Relaxed structures from a DFT study of the fcc Ag(111) / fcc Ir(111) junction

They can include metastable forms and reference structures, such as a clean host or a free molecule. Learned potentials proposed many of the starting structures, and made any amorphous part.

The stack (Ag60Ir65), relaxed in r2SCAN under constraints:
125
Lattice="9.929 0 0 -4.9645 8.5988 0 0 0 35" pbc="T T F"
Ag 3.31 0 6.5
Ag 8.274 0 6.5
Ag 0.827 1.433 6.5
Ag 5.792 1.433 6.5
Ag -1.655 2.866 6.5
Ag 3.31 2.866 6.5
Ag 0.827 4.299 6.5
Ag 5.792 4.299 6.5
Ag -1.655 5.733 6.5
Ag 3.31 5.733 6.5
Ag -4.137 7.166 6.5
Ag 0.827 7.166 6.5
Ag 1.655 0 8.899
Ag 6.619 0 8.899
Ag -0.827 1.433 8.899
Ag 4.137 1.433 8.899
Ag 1.655 2.866 8.899
Ag 6.619 2.866 8.899
Ag -0.827 4.299 8.899
Ag 4.137 4.299 8.899
Ag -3.31 5.733 8.899
Ag 1.655 5.733 8.899
Ag -0.827 7.166 8.899
Ag 4.137 7.166 8.899
Ag 0.009 0.002 11.294
Ag 4.963 0.004 11.265
Ag 2.481 1.447 11.278
Ag 7.455 1.434 11.276
Ag 0 2.87 11.285
Ag 4.963 2.879 11.283
Ag 2.479 4.313 11.292
Ag 7.441 4.298 11.294
Ag -0.009 5.73 11.278
Ag 4.964 5.738 11.31
Ag -2.488 7.165 11.288
Ag 2.488 7.167 11.284
Ag 3.297 0.026 13.642
Ag 5.804 1.445 13.634
Ag 0.813 7.162 13.638
Ag 0.83 1.458 13.693
Ag -1.646 2.865 13.688
Ag 3.306 2.9 13.682
Ag 0.81 4.307 13.692
Ag 5.796 4.311 13.724
Ag -1.675 5.733 13.69
Ag 3.302 5.739 13.724
Ag -4.142 7.181 13.731
Ag 3.325 8.597 13.68
Ag 4.21 1.497 15.985
Ag -0.912 7.24 15.997
Ag 1.638 8.529 15.977
Ag 1.649 0.116 16.083
Ag 9.125 1.381 16.104
Ag 6.712 2.826 16.068
Ag 1.683 2.935 16.114
Ag -0.882 4.31 16.112
Ag 4.219 4.298 16.129
Ag 1.551 5.706 16.076
Ag -3.332 5.82 16.14
Ag 4.074 7.107 16.133
Ir 6.524 0.443 18.611
Ir 3.845 1.054 18.609
Ir 1.175 1.717 18.564
Ir 8.423 2.428 18.565
Ir 5.728 3.066 18.584
Ir 3.079 3.711 18.574
Ir 0.449 4.39 18.56
Ir -2.236 5.04 18.572
Ir 5.003 5.711 18.552
Ir 2.357 6.403 18.581
Ir -0.309 7.028 18.606
Ir -2.995 7.659 18.579
Ir 4.242 8.379 18.575
Ir 2.316 0.63 20.737
Ir -0.347 1.313 20.735
Ir 6.914 1.982 20.739
Ir 4.227 2.621 20.738
Ir 1.562 3.276 20.735
Ir -1.093 3.949 20.734
Ir 6.151 4.612 20.726
Ir 3.48 5.266 20.727
Ir 0.822 5.921 20.738
Ir -1.859 6.582 20.736
Ir 5.386 7.254 20.726
Ir 2.721 7.927 20.737
Ir 0.042 8.576 20.746
Ir 4.621 4.169 22.947
Ir -3.397 6.152 22.946
Ir 3.86 6.815 22.946
Ir 0.801 0.199 22.951
Ir 8.059 0.865 22.952
Ir 5.384 1.524 22.951
Ir 2.71 2.181 22.953
Ir 0.039 2.846 22.956
Ir 7.296 3.511 22.951
Ir 1.952 4.828 22.952
Ir -0.72 5.49 22.953
Ir 1.189 7.476 22.952
Ir -1.488 8.134 22.951
Ir 6.532 0.42 25.137
Ir 3.859 1.081 25.137
Ir 1.186 1.742 25.137
Ir 8.441 2.404 25.137
Ir 5.768 3.065 25.137
Ir 3.095 3.727 25.137
Ir 0.422 4.388 25.137
Ir -2.251 5.05 25.137
Ir 5.004 5.711 25.137
Ir 2.331 6.373 25.137
Ir -0.342 7.034 25.137
Ir -3.015 7.695 25.137
Ir 4.241 8.357 25.137
Ir 2.331 0.64 27.343
Ir -0.342 1.302 27.343
Ir 6.914 1.963 27.343
Ir 4.241 2.624 27.343
Ir 1.567 3.286 27.343
Ir -1.106 3.947 27.343
Ir 6.15 4.609 27.343
Ir 3.477 5.27 27.343
Ir 0.804 5.932 27.343
Ir -1.869 6.593 27.343
Ir 5.386 7.255 27.343
Ir 2.713 7.916 27.343
Ir 0.04 8.577 27.343

The stack (Ag60Ir65), relaxed in r2SCAN under constraints:
125
Lattice="9.929 0 0 -4.9645 8.5988 0 0 0 35" pbc="T T F"
Ag 3.31 0 6.5
Ag 8.274 0 6.5
Ag 0.827 1.433 6.5
Ag 5.792 1.433 6.5
Ag -1.655 2.866 6.5
Ag 3.31 2.866 6.5
Ag 0.827 4.299 6.5
Ag 5.792 4.299 6.5
Ag -1.655 5.733 6.5
Ag 3.31 5.733 6.5
Ag -4.137 7.166 6.5
Ag 0.827 7.166 6.5
Ag 1.655 0 8.899
Ag 6.619 0 8.899
Ag -0.827 1.433 8.899
Ag 4.137 1.433 8.899
Ag 1.655 2.866 8.899
Ag 6.619 2.866 8.899
Ag -0.827 4.299 8.899
Ag 4.137 4.299 8.899
Ag -3.31 5.733 8.899
Ag 1.655 5.733 8.899
Ag -0.827 7.166 8.899
Ag 4.137 7.166 8.899
Ag -0.004 0.009 11.292
Ag 4.959 0.006 11.286
Ag 2.472 1.429 11.291
Ag 7.444 1.444 11.298
Ag -0.001 2.868 11.308
Ag 4.958 2.865 11.276
Ag -2.474 4.3 11.287
Ag 2.475 4.301 11.277
Ag 0.004 5.737 11.29
Ag 4.966 5.737 11.267
Ag -2.477 7.166 11.282
Ag 2.478 7.182 11.278
Ag 5.789 4.293 13.641
Ag 3.301 5.759 13.632
Ag 8.271 0.026 13.699
Ag 0.821 1.44 13.733
Ag 5.769 1.438 13.691
Ag 3.281 2.865 13.662
Ag 8.269 2.87 13.73
Ag 0.817 4.32 13.705
Ag -1.644 5.737 13.692
Ag -4.124 7.171 13.656
Ag 0.821 7.193 13.686
Ag -1.66 8.598 13.698
Ag 4.079 4.329 15.954
Ag 6.626 5.639 16.02
Ag 4.239 7.191 16.012
Ag 6.645 0.041 16.103
Ag 4.029 1.458 16.096
Ag 6.529 2.795 16.079
Ag 1.584 2.986 16.109
Ag -0.886 4.288 16.124
Ag 1.68 5.857 16.052
Ag -0.807 7.163 16.128
Ag -3.263 8.572 16.1
Ag -0.784 1.437 16.151
Ir 0.526 0.335 18.571
Ir 7.799 0.999 18.567
Ir 5.174 1.67 18.574
Ir 2.497 2.304 18.583
Ir -0.196 2.975 18.555
Ir 7.065 3.683 18.583
Ir 4.391 4.307 18.617
Ir 1.71 4.926 18.593
Ir -0.98 5.639 18.573
Ir 6.261 6.319 18.6
Ir 3.58 6.933 18.604
Ir 0.928 7.586 18.563
Ir -1.737 8.289 18.559
Ir 6.284 0.546 20.733
Ir 3.627 1.213 20.738
Ir 0.942 1.878 20.727
Ir 8.198 2.543 20.726
Ir 5.537 3.199 20.739
Ir 2.852 3.853 20.741
Ir 0.167 4.524 20.73
Ir -2.498 5.205 20.739
Ir 4.753 5.857 20.746
Ir 2.065 6.501 20.741
Ir -0.595 7.177 20.736
Ir -3.26 7.851 20.736
Ir 3.982 8.497 20.732
Ir -0.592 1.441 22.945
Ir 1.319 3.423 22.948
Ir -1.355 4.088 22.948
Ir 4.757 0.117 22.956
Ir 2.084 0.782 22.952
Ir 6.668 2.101 22.95
Ir 3.997 2.762 22.953
Ir 5.903 4.75 22.952
Ir 3.227 5.406 22.952
Ir 0.552 6.068 22.954
Ir -2.119 6.736 22.955
Ir 5.135 7.397 22.951
Ir 2.462 8.053 22.952
Ir 0.555 0.338 25.138
Ir 7.811 0.999 25.138
Ir 5.138 1.661 25.138
Ir 2.465 2.322 25.138
Ir -0.209 2.984 25.138
Ir 7.047 3.645 25.138
Ir 4.374 4.307 25.138
Ir 1.701 4.968 25.138
Ir -0.972 5.629 25.138
Ir 6.283 6.291 25.138
Ir 3.61 6.952 25.138
Ir 0.937 7.614 25.138
Ir -1.736 8.275 25.138
Ir 6.283 0.558 27.343
Ir 3.61 1.22 27.343
Ir 0.937 1.881 27.343
Ir 8.193 2.543 27.343
Ir 5.52 3.204 27.343
Ir 2.846 3.866 27.343
Ir 0.173 4.527 27.343
Ir -2.5 5.188 27.343
Ir 4.756 5.85 27.343
Ir 2.083 6.511 27.343
Ir -0.591 7.173 27.343
Ir -3.264 7.834 27.343
Ir 3.992 8.496 27.343

The stack (Ag60Ir65), relaxed in r2SCAN under constraints:
125
Lattice="9.929 0 0 -4.9645 8.5988 0 0 0 35" pbc="T T F"
Ag 3.31 0 6.5
Ag 8.274 0 6.5
Ag 0.827 1.433 6.5
Ag 5.792 1.433 6.5
Ag -1.655 2.866 6.5
Ag 3.31 2.866 6.5
Ag 0.827 4.299 6.5
Ag 5.792 4.299 6.5
Ag -1.655 5.733 6.5
Ag 3.31 5.733 6.5
Ag -4.137 7.166 6.5
Ag 0.827 7.166 6.5
Ag 1.655 0 8.899
Ag 6.619 0 8.899
Ag -0.827 1.433 8.899
Ag 4.137 1.433 8.899
Ag 1.655 2.866 8.899
Ag 6.619 2.866 8.899
Ag -0.827 4.299 8.899
Ag 4.137 4.299 8.899
Ag -3.31 5.733 8.899
Ag 1.655 5.733 8.899
Ag -0.827 7.166 8.899
Ag 4.137 7.166 8.899
Ag 0.011 0.006 11.283
Ag 4.959 0.006 11.272
Ag 2.482 1.443 11.295
Ag 7.451 1.441 11.271
Ag 0.006 2.869 11.295
Ag 4.957 2.88 11.282
Ag -2.483 4.304 11.286
Ag 2.478 4.302 11.297
Ag -0.004 5.727 11.286
Ag 4.963 5.739 11.287
Ag -2.481 7.17 11.288
Ag 2.482 7.164 11.272
Ag 5.794 1.459 13.638
Ag 0.809 7.176 13.645
Ag 3.315 8.595 13.64
Ag 3.291 0.021 13.685
Ag 0.828 1.438 13.724
Ag -1.64 2.886 13.682
Ag 3.308 2.885 13.724
Ag 0.819 4.31 13.731
Ag 5.802 4.317 13.691
Ag 3.306 5.727 13.692
Ag -1.666 5.753 13.696
Ag 5.788 7.164 13.694
Ag 4.961 0.1 15.993
Ag 7.513 1.393 15.982
Ag 2.387 7.137 16.002
Ag 2.54 1.505 16.133
Ag 0.037 2.786 16.137
Ag 5.058 2.933 16.074
Ag -2.412 4.299 16.11
Ag 2.409 4.328 16.143
Ag 4.936 5.696 16.116
Ag -0.089 5.789 16.089
Ag -2.515 7.226 16.12
Ag 4.949 8.501 16.079
Ir 2.479 0.216 18.579
Ir -0.213 0.935 18.588
Ir 7.031 1.563 18.616
Ir 4.361 2.186 18.588
Ir 1.707 2.882 18.556
Ir -0.983 3.556 18.579
Ir 6.262 4.2 18.569
Ir 3.634 4.874 18.576
Ir 0.987 5.528 18.582
Ir -1.711 6.168 18.567
Ir 5.541 6.875 18.565
Ir 2.878 7.537 18.611
Ir 0.199 8.148 18.613
Ir 3.997 0.662 20.743
Ir 1.333 1.339 20.732
Ir 8.578 2.011 20.742
Ir 5.894 2.67 20.743
Ir 3.235 3.324 20.731
Ir 0.564 3.983 20.73
Ir -2.122 4.646 20.739
Ir 5.151 5.318 20.738
Ir 2.488 5.97 20.74
Ir -0.199 6.611 20.742
Ir -2.866 7.281 20.74
Ir 4.402 7.962 20.743
Ir 6.677 0.014 20.751
Ir 8.205 0.459 22.956
Ir 5.528 1.116 22.956
Ir 2.857 1.777 22.951
Ir 0.184 2.441 22.951
Ir 7.436 3.102 22.957
Ir 4.764 3.764 22.956
Ir 2.095 4.423 22.951
Ir -0.58 5.082 22.956
Ir -3.253 5.747 22.961
Ir 4.006 6.411 22.957
Ir 1.332 7.068 22.956
Ir -1.342 7.727 22.958
Ir -4.013 8.394 22.957
Ir 2.476 0.235 25.142
Ir -0.197 0.897 25.142
Ir 7.059 1.558 25.142
Ir 4.385 2.22 25.142
Ir 1.712 2.881 25.142
Ir -0.961 3.542 25.142
Ir 6.295 4.204 25.142
Ir 3.622 4.865 25.142
Ir 0.948 5.527 25.142
Ir -1.725 6.188 25.142
Ir 5.531 6.85 25.142
Ir 2.858 7.511 25.142
Ir 0.185 8.173 25.142
Ir 6.677 0.015 27.348
Ir 4.003 0.676 27.348
Ir 1.33 1.338 27.348
Ir 8.586 1.999 27.348
Ir 5.913 2.661 27.348
Ir 3.24 3.322 27.348
Ir 0.566 3.983 27.348
Ir -2.107 4.645 27.348
Ir 5.149 5.306 27.348
Ir 2.476 5.968 27.348
Ir -0.197 6.629 27.348
Ir -2.871 7.291 27.348
Ir 4.385 7.952 27.348

The stack (Ag61Ir65), relaxed in r2SCAN under constraints:
126
Lattice="9.929 0 0 -4.9645 8.5988 0 0 0 35" pbc="T T F"
Ag 3.31 0 6.5
Ag 8.274 0 6.5
Ag 0.827 1.433 6.5
Ag 5.792 1.433 6.5
Ag -1.655 2.866 6.5
Ag 3.31 2.866 6.5
Ag 0.827 4.299 6.5
Ag 5.792 4.299 6.5
Ag -1.655 5.733 6.5
Ag 3.31 5.733 6.5
Ag -4.137 7.166 6.5
Ag 0.827 7.166 6.5
Ag 1.655 0 8.899
Ag 6.619 0 8.899
Ag -0.827 1.433 8.899
Ag 4.137 1.433 8.899
Ag 1.655 2.866 8.899
Ag 6.619 2.866 8.899
Ag -0.827 4.299 8.899
Ag 4.137 4.299 8.899
Ag -3.31 5.733 8.899
Ag 1.655 5.733 8.899
Ag -0.827 7.166 8.899
Ag 4.137 7.166 8.899
Ag -0.002 0.022 11.272
Ag 4.976 0 11.288
Ag 2.489 1.438 11.291
Ag 7.441 1.442 11.294
Ag -0.002 2.875 11.305
Ag 4.957 2.861 11.291
Ag 2.48 4.304 11.307
Ag 7.438 4.296 11.273
Ag 0.009 5.732 11.293
Ag 4.955 5.738 11.265
Ag -2.473 7.167 11.259
Ag 2.486 7.181 11.29
Ag -1.687 5.685 13.639
Ag -4.123 7.201 13.599
Ag 8.304 0.069 13.698
Ag 5.775 1.429 13.726
Ag 0.891 1.451 13.691
Ag 3.311 2.892 13.71
Ag 8.234 2.87 13.7
Ag 0.81 4.288 13.727
Ag 5.722 4.326 13.652
Ag 3.287 5.808 13.684
Ag 0.836 7.148 13.703
Ag -1.608 8.556 13.663
Ag 2.605 0.382 16.247
Ag -0.062 1 16.23
Ag 7.244 1.674 16.184
Ag 4.569 2.344 16.204
Ag 1.869 3.001 16.178
Ag -0.767 3.691 16.205
Ag 3.821 4.947 16.229
Ag 1.133 5.66 16.196
Ag 3.02 7.592 16.219
Ag 0.342 8.323 16.197
Ag 6.517 4.328 16.252
Ag -1.542 6.356 16.263
Ag 5.697 6.953 16.284
Ir 6.844 0.14 18.629
Ir 4.173 0.802 18.634
Ir 1.494 1.466 18.635
Ir -1.178 2.126 18.631
Ir 6.083 2.78 18.634
Ir 3.406 3.441 18.63
Ir 0.737 4.109 18.626
Ir -1.934 4.769 18.643
Ir 5.317 5.425 18.647
Ir 2.644 6.088 18.634
Ir -0.023 6.757 18.636
Ir 4.548 8.076 18.644
Ir -2.702 7.418 18.65
Ir 8.37 0.581 20.796
Ir 5.699 1.239 20.796
Ir 3.024 1.901 20.796
Ir 0.351 2.566 20.795
Ir 7.608 3.224 20.797
Ir 4.933 3.881 20.797
Ir 2.261 4.545 20.795
Ir -0.408 5.209 20.796
Ir -3.084 5.869 20.799
Ir 4.169 6.53 20.798
Ir 1.5 7.193 20.796
Ir -1.173 7.855 20.798
Ir -3.851 8.519 20.798
Ir 2.645 0.357 23.011
Ir -0.029 1.019 23.011
Ir 7.227 1.68 23.011
Ir 4.554 2.34 23.011
Ir 1.881 3.002 23.011
Ir -0.792 3.665 23.011
Ir 6.464 4.325 23.011
Ir 3.791 4.986 23.011
Ir 1.119 5.649 23.011
Ir -1.555 6.31 23.011
Ir 5.7 6.972 23.011
Ir 3.028 7.633 23.011
Ir 0.355 8.294 23.011
Ir 6.846 0.137 25.198
Ir 4.172 0.799 25.198
Ir 1.499 1.46 25.198
Ir -1.174 2.122 25.198
Ir 6.082 2.783 25.198
Ir 3.409 3.444 25.198
Ir 0.735 4.106 25.198
Ir -1.938 4.767 25.198
Ir 5.318 5.429 25.198
Ir 2.645 6.09 25.198
Ir -0.028 6.752 25.198
Ir -2.702 7.413 25.198
Ir 4.554 8.075 25.198
Ir 8.373 0.578 27.403
Ir 5.7 1.24 27.403
Ir 3.027 1.901 27.403
Ir 0.354 2.562 27.403
Ir 7.609 3.224 27.403
Ir 4.936 3.885 27.403
Ir 2.263 4.547 27.403
Ir -0.41 5.208 27.403
Ir -3.083 5.87 27.403
Ir 4.172 6.531 27.403
Ir 1.499 7.193 27.403
Ir -1.174 7.854 27.403
Ir -3.847 8.515 27.403

The stack (Ag59Ir65), relaxed in r2SCAN under constraints:
124
Lattice="9.929 0 0 -4.9645 8.5988 0 0 0 35" pbc="T T F"
Ag 3.31 0 6.5
Ag 8.274 0 6.5
Ag 0.827 1.433 6.5
Ag 5.792 1.433 6.5
Ag -1.655 2.866 6.5
Ag 3.31 2.866 6.5
Ag 0.827 4.299 6.5
Ag 5.792 4.299 6.5
Ag -1.655 5.733 6.5
Ag 3.31 5.733 6.5
Ag -4.137 7.166 6.5
Ag 0.827 7.166 6.5
Ag 1.655 0 8.899
Ag 6.619 0 8.899
Ag -0.827 1.433 8.899
Ag 4.137 1.433 8.899
Ag 1.655 2.866 8.899
Ag 6.619 2.866 8.899
Ag -0.827 4.299 8.899
Ag 4.137 4.299 8.899
Ag -3.31 5.733 8.899
Ag 1.655 5.733 8.899
Ag -0.827 7.166 8.899
Ag 4.137 7.166 8.899
Ag 0.01 0.026 11.297
Ag 7.439 1.445 11.26
Ag 2.475 1.452 11.333
Ag 0.017 2.869 11.335
Ag 4.941 2.867 11.296
Ag -2.477 4.307 11.252
Ag 2.473 4.288 11.335
Ag 0.014 5.716 11.298
Ag 4.965 5.73 11.252
Ag -2.487 7.172 11.252
Ag 2.493 7.173 11.26
Ag -0.002 8.591 11.261
Ag 8.257 0.071 13.64
Ag 5.741 1.398 13.641
Ag -1.675 2.924 13.624
Ag 5.823 4.278 13.637
Ag 3.357 5.73 13.624
Ag -1.653 5.786 13.638
Ag 0.886 7.154 13.64
Ag 5.746 7.157 13.639
Ag -1.693 8.568 13.625
Ag 0.818 1.421 13.88
Ag 3.324 2.879 13.882
Ag 0.809 4.323 13.882
Ag 6.615 0.008 16.053
Ag 3.813 0.943 16.102
Ag -1.108 1.967 16.102
Ag 5.898 2.681 16.09
Ag -2.08 4.58 16.086
Ag 4.997 5.254 16.086
Ag 2.247 5.714 16.102
Ag -0.304 6.647 16.09
Ag -2.924 7.39 16.086
Ag 4.325 7.893 16.09
Ag 1.644 2.875 16.17
Ir 8.142 0.454 18.481
Ir 5.457 1.115 18.481
Ir 2.777 1.781 18.52
Ir 0.129 2.441 18.519
Ir 7.389 3.092 18.485
Ir 4.691 3.75 18.493
Ir 2.024 4.404 18.52
Ir -0.638 5.078 18.494
Ir 6.608 5.742 18.479
Ir 3.922 6.391 18.485
Ir 1.262 7.058 18.482
Ir -1.415 7.743 18.485
Ir -4.086 8.397 18.493
Ir 6.609 0.01 20.646
Ir 5.847 2.653 20.649
Ir -2.174 4.642 20.646
Ir 5.083 5.302 20.646
Ir -0.263 6.629 20.649
Ir -2.939 7.286 20.646
Ir 4.314 7.947 20.649
Ir 3.941 0.669 20.656
Ir 1.259 1.329 20.661
Ir 8.513 1.992 20.656
Ir 3.177 3.317 20.662
Ir 0.497 3.985 20.662
Ir 2.409 5.97 20.655
Ir 2.406 0.23 22.867
Ir -0.267 0.894 22.87
Ir 6.987 1.556 22.868
Ir 4.317 2.215 22.87
Ir 1.643 2.878 22.871
Ir -1.03 3.541 22.867
Ir 6.228 4.201 22.863
Ir 3.555 4.861 22.867
Ir 0.88 5.524 22.87
Ir -1.795 6.186 22.863
Ir 5.462 6.844 22.863
Ir 2.792 7.509 22.868
Ir 0.116 8.167 22.868
Ir 8.135 0.452 25.055
Ir 5.462 1.113 25.055
Ir 2.789 1.775 25.055
Ir 0.116 2.436 25.055
Ir 7.372 3.098 25.055
Ir 4.698 3.759 25.055
Ir 2.025 4.42 25.055
Ir -0.648 5.082 25.055
Ir 6.608 5.743 25.055
Ir 3.935 6.405 25.055
Ir 1.261 7.066 25.055
Ir -1.412 7.728 25.055
Ir -4.085 8.389 25.055
Ir 6.608 0.011 27.261
Ir 3.935 0.672 27.261
Ir 1.261 1.334 27.261
Ir 8.517 1.995 27.261
Ir 5.844 2.657 27.261
Ir 3.171 3.318 27.261
Ir 0.498 3.979 27.261
Ir -2.176 4.641 27.261
Ir 5.08 5.302 27.261
Ir 2.407 5.964 27.261
Ir -0.266 6.625 27.261
Ir -2.939 7.287 27.261
Ir 4.317 7.948 27.261

The stack (Ag59Ir65), relaxed in r2SCAN under constraints:
124
Lattice="9.929 0 0 -4.9645 8.5988 0 0 0 35" pbc="T T F"
Ag 3.31 0 6.5
Ag 8.274 0 6.5
Ag 0.827 1.433 6.5
Ag 5.792 1.433 6.5
Ag -1.655 2.866 6.5
Ag 3.31 2.866 6.5
Ag 0.827 4.299 6.5
Ag 5.792 4.299 6.5
Ag -1.655 5.733 6.5
Ag 3.31 5.733 6.5
Ag -4.137 7.166 6.5
Ag 0.827 7.166 6.5
Ag 1.655 0 8.899
Ag 6.619 0 8.899
Ag -0.827 1.433 8.899
Ag 4.137 1.433 8.899
Ag 1.655 2.866 8.899
Ag 6.619 2.866 8.899
Ag -0.827 4.299 8.899
Ag 4.137 4.299 8.899
Ag -3.31 5.733 8.899
Ag 1.655 5.733 8.899
Ag -0.827 7.166 8.899
Ag 4.137 7.166 8.899
Ag -0.001 0.007 11.284
Ag 2.483 1.435 11.283
Ag 7.445 1.437 11.277
Ag 0.002 2.874 11.286
Ag 4.965 2.87 11.277
Ag 2.484 4.307 11.295
Ag 7.446 4.298 11.276
Ag 0.002 5.73 11.292
Ag 4.958 5.734 11.285
Ag -2.487 7.166 11.28
Ag 2.478 7.168 11.295
Ag 0.003 8.596 11.281
Ag 8.269 0.031 13.671
Ag 0.85 1.435 13.684
Ag 5.791 1.434 13.672
Ag -1.656 2.874 13.677
Ag 3.328 2.866 13.667
Ag 0.836 4.298 13.711
Ag 5.786 4.305 13.676
Ag -1.678 5.724 13.66
Ag 3.306 5.755 13.714
Ag -4.15 7.197 13.676
Ag 0.813 7.162 13.705
Ag -1.676 8.587 13.671
Ag 4.153 1.296 16.011
Ag -0.707 1.534 16.032
Ag 1.805 2.826 16.038
Ag 6.481 5.809 16.018
Ag -0.956 7.077 16.021
Ag 4.109 7.335 16.04
Ag 6.615 2.863 16.092
Ag -0.84 4.299 16.066
Ag 4.148 4.329 16.069
Ag 1.646 5.729 16.117
Ag 1.633 8.591 16.066
Ir 8.906 0.577 18.528
Ir 6.222 1.296 18.512
Ir 3.525 1.966 18.533
Ir 0.848 2.583 18.53
Ir -1.784 3.252 18.508
Ir 5.485 3.935 18.512
Ir 2.783 4.581 18.508
Ir 0.129 5.267 18.511
Ir -2.506 5.931 18.528
Ir 4.746 6.545 18.526
Ir 2.048 7.231 18.509
Ir -0.633 7.944 18.532
Ir -3.311 8.557 18.512
Ir 7.369 0.182 20.677
Ir 4.708 0.864 20.681
Ir 2.025 1.507 20.673
Ir -0.655 2.154 20.68
Ir 6.619 2.828 20.68
Ir 3.951 3.501 20.676
Ir 1.265 4.151 20.67
Ir -1.393 4.799 20.676
Ir 5.873 5.464 20.678
Ir 3.183 6.127 20.668
Ir 0.515 6.8 20.671
Ir -2.157 7.464 20.673
Ir 5.092 8.107 20.671
Ir 3.179 0.405 22.89
Ir 0.505 1.06 22.89
Ir 7.761 1.723 22.897
Ir 5.089 2.39 22.897
Ir 2.413 3.046 22.884
Ir -0.257 3.706 22.893
Ir 7.002 4.371 22.897
Ir 4.329 5.034 22.892
Ir 1.653 5.695 22.89
Ir -1.021 6.359 22.884
Ir -3.69 7.016 22.89
Ir 3.565 7.676 22.883
Ir 0.887 8.342 22.893
Ir 8.908 0.622 25.078
Ir 6.235 1.283 25.078
Ir 3.562 1.945 25.078
Ir 0.889 2.606 25.078
Ir -1.784 3.268 25.078
Ir 5.471 3.929 25.078
Ir 2.798 4.591 25.078
Ir 0.125 5.252 25.078
Ir -2.548 5.913 25.078
Ir 4.708 6.575 25.078
Ir 2.035 7.236 25.078
Ir -0.639 7.898 25.078
Ir -3.312 8.559 25.078
Ir 7.381 0.181 27.283
Ir 4.708 0.842 27.283
Ir 2.035 1.504 27.283
Ir -0.639 2.165 27.283
Ir 6.617 2.827 27.283
Ir 3.944 3.488 27.283
Ir 1.271 4.15 27.283
Ir -1.402 4.811 27.283
Ir 5.853 5.472 27.283
Ir 3.18 6.134 27.283
Ir 0.507 6.795 27.283
Ir -2.166 7.457 27.283
Ir 5.09 8.118 27.283

The stack (Ag58Ir65), relaxed in r2SCAN under constraints:
123
Lattice="9.929 0 0 -4.9645 8.5988 0 0 0 35" pbc="T T F"
Ag 3.31 0 6.5
Ag 8.274 0 6.5
Ag 0.827 1.433 6.5
Ag 5.792 1.433 6.5
Ag -1.655 2.866 6.5
Ag 3.31 2.866 6.5
Ag 0.827 4.299 6.5
Ag 5.792 4.299 6.5
Ag -1.655 5.733 6.5
Ag 3.31 5.733 6.5
Ag -4.137 7.166 6.5
Ag 0.827 7.166 6.5
Ag 1.655 0 8.899
Ag 6.619 0 8.899
Ag -0.827 1.433 8.899
Ag 4.137 1.433 8.899
Ag 1.655 2.866 8.899
Ag 6.619 2.866 8.899
Ag -0.827 4.299 8.899
Ag 4.137 4.299 8.899
Ag -3.31 5.733 8.899
Ag 1.655 5.733 8.899
Ag -0.827 7.166 8.899
Ag 4.137 7.166 8.899
Ag 2.482 7.169 11.24
Ag 4.967 0.009 11.275
Ag 2.482 1.437 11.27
Ag 7.446 1.456 11.292
Ag 0.004 2.873 11.299
Ag 4.965 2.864 11.299
Ag -2.482 4.303 11.316
Ag 2.474 4.302 11.275
Ag -0.017 5.725 11.293
Ag 4.981 5.725 11.292
Ag -2.489 7.17 11.299
Ag -4.96 8.596 11.275
Ag 3.316 5.77 13.615
Ag 0.85 7.15 13.614
Ag 3.277 8.598 13.615
Ag 3.348 0.033 13.663
Ag 0.829 1.393 13.663
Ag 5.814 1.41 13.744
Ag -1.586 2.885 13.733
Ag 3.266 2.895 13.664
Ag 5.766 4.239 13.733
Ag 0.839 4.341 13.746
Ag -1.703 5.796 13.735
Ag 5.752 7.168 13.746
Ag 9.198 0.834 16.044
Ag 4.157 1.745 16.05
Ag 3.569 4.526 16.044
Ag 2.483 7.171 16.026
Ag -0.349 7.555 16.044
Ag -3.052 8.434 16.05
Ag 1.38 2.739 16.05
Ag 6.883 2.705 16.061
Ag -0.819 4.62 16.062
Ag 6.337 5.594 16.062
Ir 3.627 0.318 18.416
Ir 0.938 1.01 18.416
Ir 8.184 1.674 18.44
Ir 5.535 2.318 18.445
Ir 2.882 2.993 18.416
Ir 0.196 3.645 18.445
Ir -2.482 4.306 18.419
Ir 4.799 4.984 18.44
Ir 2.112 5.624 18.402
Ir -0.571 6.261 18.44
Ir -3.248 6.957 18.445
Ir 4.009 7.626 18.402
Ir 1.327 8.269 18.402
Ir 7.827 0.113 20.572
Ir 5.15 0.774 20.579
Ir 2.482 1.439 20.571
Ir -0.196 2.099 20.589
Ir 7.059 2.768 20.597
Ir 4.392 3.428 20.59
Ir 1.724 4.082 20.579
Ir -0.958 4.738 20.597
Ir 6.309 5.41 20.597
Ir 3.625 6.071 20.572
Ir 0.958 6.731 20.572
Ir -1.715 7.389 20.589
Ir -4.393 8.06 20.579
Ir 9.356 0.555 22.796
Ir 6.686 1.213 22.793
Ir 4.011 1.879 22.797
Ir 1.336 2.54 22.796
Ir -1.336 3.2 22.805
Ir 5.918 3.865 22.805
Ir 3.245 4.526 22.796
Ir 0.576 5.191 22.793
Ir -2.098 5.849 22.805
Ir 5.15 6.51 22.793
Ir 2.482 7.171 22.792
Ir -0.189 7.833 22.796
Ir -2.863 8.493 22.797
Ir 3.629 0.337 24.984
Ir 0.955 0.998 24.984
Ir 8.211 1.66 24.984
Ir 5.538 2.321 24.984
Ir 2.865 2.983 24.984
Ir 0.192 3.644 24.984
Ir -2.482 4.305 24.984
Ir 4.774 4.967 24.984
Ir 2.101 5.628 24.984
Ir -0.572 6.29 24.984
Ir -3.245 6.951 24.984
Ir 4.01 7.613 24.984
Ir 1.337 8.274 24.984
Ir 7.829 0.116 27.19
Ir 5.156 0.778 27.19
Ir 2.483 1.439 27.19
Ir -0.19 2.101 27.19
Ir 7.066 2.762 27.19
Ir 4.392 3.423 27.19
Ir 1.719 4.085 27.19
Ir -0.954 4.746 27.19
Ir 6.302 5.408 27.19
Ir 3.629 6.069 27.19
Ir 0.955 6.731 27.19
Ir -1.718 7.392 27.19
Ir -4.391 8.054 27.19
